Relaxed structures from a DFT study of Mg on Si's site next to N on C's site in SiC (P63mc); 4H polytype

They can include metastable forms, forms that only their symmetry keeps from distorting, and reference structures, such as a clean host or a free molecule. Many lattices were held, and may come from another functional. Learned potentials proposed many of the starting structures, and made any amorphous part.

A supercell with the defect (47 C, 1 Mg, 1 N and 47 Si atoms, charge -1), relaxed in r2SCAN:
96
Lattice="9.2337 5.3311 0 -9.2337 5.3311 0 0 5.3311 10.0772" pbc="T T T"
Si -4.613 7.992 0.001
Si 1.544 7.997 0.001
C 1.54 2.665 1.887
C -6.158 5.332 1.889
C -3.078 5.312 1.868
C 0.003 5.332 1.89
C 3.085 5.33 1.885
C 6.156 5.326 1.89
C -4.615 7.99 1.894
C -1.537 7.989 1.889
C 1.543 7.996 1.894
C 4.633 8.003 1.866
C -0.001 10.66 1.889
C -1.544 2.667 2.046
Si -0.017 1.788 2.525
Si -4.617 4.44 2.514
Si -1.531 4.417 2.53
Si 1.539 4.439 2.513
Si 4.625 4.44 2.516
Si -6.161 7.11 2.518
Si -3.074 7.099 2.513
Si 0.001 7.102 2.522
Si 3.087 7.108 2.507
Si 6.181 7.112 2.53
Si -1.537 9.773 2.519
Si 1.533 9.777 2.518
C 1.541 4.441 4.409
C -1.538 4.463 4.431
C -6.152 7.105 4.416
C -3.076 7.105 4.414
C -0.002 7.113 4.423
C 3.083 7.106 4.402
C 6.139 7.095 4.435
C -4.617 9.768 4.415
C -1.539 9.772 4.421
C 1.542 9.772 4.413
C 4.618 9.768 4.407
C 0.017 12.433 4.428
Si -3.078 5.329 5.041
Si 0.002 5.334 5.042
Si 3.077 5.331 5.032
Si -7.694 7.995 5.041
Si -4.617 7.994 5.035
Si 1.543 7.996 5.034
Si 4.616 7.992 5.042
Si 7.696 7.999 5.024
Si -3.082 10.66 5.043
Si 0.005 10.668 5.04
Si 3.079 10.659 5.037
Si -1.542 7.999 5.063
C 0.008 5.329 6.916
C -4.622 7.998 6.931
C 1.546 7.993 6.91
C 4.612 7.998 6.926
C -6.157 10.665 6.922
C -3.083 10.662 6.937
C 0 10.671 6.914
C 3.076 10.663 6.927
C 6.142 10.656 6.915
C -1.54 13.329 6.924
C 1.541 13.331 6.926
C -1.551 8.001 6.974
Si -1.543 6.186 7.579
Si 1.532 6.225 7.556
Si -6.167 8.893 7.557
Si -3.106 8.9 7.557
Si 0.027 8.904 7.579
Si 3.076 8.885 7.564
Si 6.153 8.883 7.562
Si 4.619 11.547 7.554
Si -4.627 11.559 7.557
Si -1.534 11.551 7.551
Si 1.538 11.556 7.563
Si -0.001 14.218 7.561
C -1.546 6.037 9.388
N -3.262 8.992 9.373
C 0.156 8.983 9.387
C -1.546 11.521 9.447
C 4.639 11.573 9.447
C 1.532 6.225 9.45
C -6.166 8.899 9.453
C 3.112 8.889 9.457
C 6.144 8.851 9.456
C -4.633 11.555 9.452
C 1.563 11.579 9.456
C 0.015 14.185 9.456
Mg -1.547 8.001 10.038
Si -4.636 8.018 10.056
Si 1.539 8.021 10.06
Si 6.181 10.64 10.063
Si 9.212 10.649 10.061
Si -6.172 10.672 10.074
Si -3.106 10.669 10.055
Si 0.031 10.652 10.063
Si 3.09 10.669 10.069
Si -1.538 13.314 10.07

A supercell with the defect (47 C, 1 Mg, 1 N and 47 Si atoms, charge -1), relaxed in HSE06:
96
Lattice="9.2337 5.3311 0 -9.2337 5.3311 0 0 5.3311 10.0772" pbc="T T T"
Si -4.613 7.992 0.001
Si 1.544 7.997 0.001
C 1.54 2.665 1.887
C -6.158 5.331 1.889
C -3.078 5.311 1.868
C 0.003 5.332 1.89
C 3.085 5.33 1.886
C 6.156 5.326 1.89
C -4.615 7.989 1.894
C -1.537 7.989 1.889
C 1.543 7.996 1.894
C 4.634 8.003 1.866
C -0.001 10.66 1.889
C -1.544 2.667 2.052
Si -0.016 1.787 2.526
Si -4.617 4.44 2.514
Si -1.531 4.418 2.532
Si 1.539 4.439 2.513
Si 4.625 4.44 2.516
Si -6.161 7.11 2.518
Si -3.074 7.098 2.513
Si 0.001 7.102 2.522
Si 3.087 7.108 2.507
Si 6.18 7.111 2.532
Si -1.538 9.773 2.519
Si 1.534 9.776 2.518
C 1.541 4.441 4.409
C -1.538 4.463 4.432
C -6.152 7.105 4.417
C -3.076 7.104 4.414
C -0.002 7.113 4.423
C 3.083 7.106 4.402
C 6.138 7.095 4.436
C -4.617 9.768 4.415
C -1.539 9.772 4.421
C 1.542 9.772 4.413
C 4.618 9.768 4.407
C 0.018 12.432 4.429
Si -3.079 5.329 5.041
Si 0.002 5.334 5.042
Si 3.077 5.331 5.032
Si -7.694 7.995 5.041
Si -4.617 7.994 5.034
Si 1.544 7.996 5.033
Si 4.615 7.992 5.042
Si 7.696 7.999 5.021
Si -3.082 10.66 5.043
Si 0.004 10.667 5.039
Si 3.078 10.659 5.037
Si -1.543 7.999 5.062
C 0.009 5.329 6.916
C -4.622 7.998 6.932
C 1.546 7.993 6.909
C 4.611 7.999 6.926
C -6.158 10.665 6.923
C -3.083 10.662 6.938
C 0 10.671 6.914
C 3.076 10.663 6.927
C 6.142 10.656 6.915
C -1.54 13.329 6.923
C 1.541 13.331 6.927
C -1.551 8.001 6.973
Si -1.543 6.186 7.577
Si 1.532 6.226 7.557
Si -6.167 8.893 7.557
Si -3.106 8.901 7.558
Si 0.027 8.904 7.577
Si 3.075 8.886 7.564
Si 6.153 8.884 7.562
Si 4.619 11.547 7.554
Si -4.627 11.559 7.556
Si -1.534 11.552 7.551
Si 1.537 11.556 7.563
Si -0.001 14.218 7.561
C -1.546 6.035 9.387
N -3.265 8.993 9.372
C 0.158 8.984 9.386
C -1.546 11.522 9.447
C 4.639 11.573 9.447
C 1.532 6.225 9.45
C 6.144 8.85 9.456
C -6.166 8.9 9.453
C 3.112 8.889 9.457
C -4.634 11.555 9.452
C 1.564 11.58 9.456
C 0.015 14.185 9.456
Mg -1.546 8.001 10.04
Si -4.636 8.019 10.055
Si 1.541 8.022 10.06
Si 6.18 10.638 10.063
Si 9.213 10.648 10.06
Si -6.172 10.673 10.074
Si -3.107 10.669 10.054
Si 0.032 10.654 10.062
Si 3.09 10.669 10.069
Si -1.538 13.314 10.07

A supercell with the defect (47 C, 1 Mg, 1 N and 47 Si atoms, charge -1), relaxed in PBEsol:
96
Lattice="9.2337 5.3311 0 -9.2337 5.3311 0 0 5.3311 10.0772" pbc="T T T"
Si -4.613 7.991 0.002
Si 1.545 7.997 0.002
C 1.54 2.664 1.888
C -6.158 5.331 1.89
C -3.077 5.312 1.868
C 0.002 5.333 1.89
C 3.085 5.329 1.886
C 6.155 5.325 1.89
C -4.615 7.989 1.895
C -1.537 7.99 1.889
C 1.543 7.996 1.895
C 4.634 8.002 1.866
C 0 10.66 1.889
C -1.545 2.667 2.048
Si -0.014 1.786 2.525
Si -4.617 4.439 2.514
Si -1.531 4.42 2.53
Si 1.539 4.439 2.513
Si 4.624 4.439 2.517
Si -6.161 7.109 2.519
Si -3.074 7.099 2.513
Si 0.002 7.103 2.523
Si 3.088 7.107 2.507
Si 6.178 7.109 2.531
Si -1.537 9.773 2.519
Si 1.534 9.776 2.519
C 1.542 4.441 4.409
C -1.538 4.464 4.431
C -6.152 7.104 4.417
C -3.076 7.105 4.413
C -0.002 7.113 4.422
C 3.083 7.106 4.401
C 6.138 7.095 4.435
C -4.617 9.768 4.415
C -1.539 9.772 4.42
C 1.542 9.772 4.412
C 4.618 9.768 4.407
C 0.018 12.433 4.427
Si -3.079 5.329 5.041
Si 0.003 5.334 5.042
Si 3.077 5.331 5.033
Si -7.693 7.996 5.041
Si -4.616 7.994 5.035
Si 1.544 7.996 5.033
Si 4.615 7.992 5.043
Si 7.696 7.999 5.019
Si -3.082 10.66 5.044
Si 0.004 10.667 5.039
Si 3.079 10.659 5.038
Si -1.543 7.999 5.062
C 0.009 5.33 6.916
C -4.622 7.998 6.931
C 1.545 7.993 6.909
C 4.611 8 6.927
C -6.158 10.665 6.923
C -3.083 10.663 6.938
C 0 10.67 6.914
C 3.075 10.662 6.928
C 6.141 10.657 6.914
C -1.54 13.33 6.922
C 1.54 13.331 6.927
C -1.551 8 6.971
Si -1.543 6.187 7.575
Si 1.532 6.226 7.557
Si -6.167 8.893 7.558
Si -3.105 8.9 7.556
Si 0.025 8.904 7.575
Si 3.074 8.886 7.565
Si 6.153 8.884 7.562
Si 4.618 11.547 7.555
Si -4.627 11.56 7.557
Si -1.534 11.553 7.551
Si 1.536 11.555 7.563
Si -0.002 14.219 7.561
C -1.546 6.037 9.387
N -3.262 8.991 9.373
C 0.156 8.983 9.386
C -1.545 11.523 9.447
C 4.638 11.572 9.448
C 1.532 6.225 9.451
C -6.166 8.899 9.453
C 3.111 8.888 9.458
C 6.144 8.85 9.457
C -4.634 11.555 9.452
C 1.564 11.58 9.457
C 0.015 14.185 9.456
Mg -1.547 8.001 10.038
Si -4.636 8.017 10.056
Si 1.541 8.02 10.062
Si 6.178 10.638 10.064
Si 9.214 10.648 10.061
Si -6.171 10.672 10.075
Si -3.105 10.67 10.055
Si 0.031 10.656 10.064
Si 3.09 10.668 10.069
Si -1.538 13.315 10.07

A supercell with the defect (47 C, 1 Mg, 1 N and 47 Si atoms, charge -1), relaxed in RPBE:
96
Lattice="9.2337 5.3311 0 -9.2337 5.3311 0 0 5.3311 10.0772" pbc="T T T"
Si -4.613 7.991 0.002
Si 1.545 7.997 0.002
C 1.54 2.664 1.887
C -6.158 5.331 1.89
C -3.077 5.312 1.868
C 0.002 5.333 1.89
C 3.085 5.329 1.886
C 6.155 5.326 1.89
C -4.615 7.989 1.895
C -1.537 7.99 1.889
C 1.543 7.996 1.895
C 4.634 8.002 1.866
C 0 10.66 1.889
C -1.544 2.667 2.047
Si -0.015 1.786 2.525
Si -4.617 4.44 2.514
Si -1.531 4.42 2.53
Si 1.539 4.439 2.513
Si 4.624 4.44 2.517
Si -6.161 7.109 2.519
Si -3.074 7.099 2.514
Si 0.001 7.103 2.523
Si 3.087 7.107 2.507
Si 6.179 7.11 2.531
Si -1.537 9.773 2.519
Si 1.534 9.776 2.519
C 1.541 4.441 4.409
C -1.538 4.464 4.431
C -6.152 7.105 4.416
C -3.076 7.105 4.413
C -0.002 7.113 4.422
C 3.083 7.106 4.401
C 6.138 7.095 4.435
C -4.617 9.768 4.415
C -1.539 9.772 4.42
C 1.542 9.772 4.412
C 4.618 9.768 4.407
C 0.018 12.432 4.427
Si -3.079 5.329 5.04
Si 0.003 5.334 5.041
Si 3.077 5.331 5.032
Si -7.693 7.996 5.041
Si -4.617 7.994 5.034
Si 1.544 7.996 5.032
Si 4.615 7.992 5.042
Si 7.696 7.999 5.019
Si -3.082 10.66 5.043
Si 0.004 10.667 5.039
Si 3.079 10.659 5.038
Si -1.542 7.999 5.063
C 0.009 5.33 6.916
C -4.623 7.997 6.931
C 1.545 7.993 6.909
C 4.611 8 6.927
C -6.158 10.665 6.923
C -3.083 10.663 6.937
C 0 10.67 6.914
C 3.075 10.662 6.928
C 6.141 10.657 6.914
C -1.54 13.33 6.922
C 1.54 13.331 6.927
C -1.55 8 6.973
Si -1.543 6.187 7.576
Si 1.532 6.226 7.557
Si -6.167 8.893 7.557
Si -3.105 8.9 7.554
Si 0.026 8.904 7.576
Si 3.074 8.886 7.565
Si 6.153 8.884 7.562
Si 4.618 11.547 7.555
Si -4.627 11.56 7.557
Si -1.534 11.553 7.551
Si 1.536 11.555 7.563
Si -0.002 14.219 7.561
C -1.546 6.038 9.388
N -3.26 8.99 9.374
C 0.155 8.983 9.387
C -1.545 11.523 9.447
C 4.639 11.572 9.448
C 1.531 6.225 9.451
C -6.166 8.899 9.453
C 3.111 8.888 9.458
C 6.144 8.85 9.456
C -4.634 11.555 9.452
C 1.564 11.58 9.456
C 0.015 14.185 9.456
Mg -1.546 8.001 10.039
Si -4.637 8.016 10.057
Si 1.541 8.02 10.061
Si 6.178 10.638 10.064
Si 9.214 10.648 10.061
Si -6.171 10.672 10.075
Si -3.105 10.671 10.055
Si 0.031 10.655 10.063
Si 3.09 10.668 10.069
Si -1.538 13.314 10.07
